Relaxed crystal structures

Ni4Ir (I4/m), relaxed in r2SCAN:
{"group": "I4/m", "cell": {"a": 5.645, "c": 3.579}, "sites": [["Ni", "8h", 0.1972, 0.4009, 0], ["Ir", "2a", 0, 0, 0]]}

LaMg2Ni9 (R-3m), relaxed in r2SCAN:
{"group": "R-3m", "cell": {"a": 4.866, "c": 23.522}, "sites": [["La", "3a", 0, 0, 0], ["Mg", "6c", 0, 0, 0.1451], ["Ni", "3b", 0, 0, 0.5], ["Ni", "6c", 0, 0, 0.3337], ["Ni", "18h", 0.1652, 0.8348, 0.248]]}
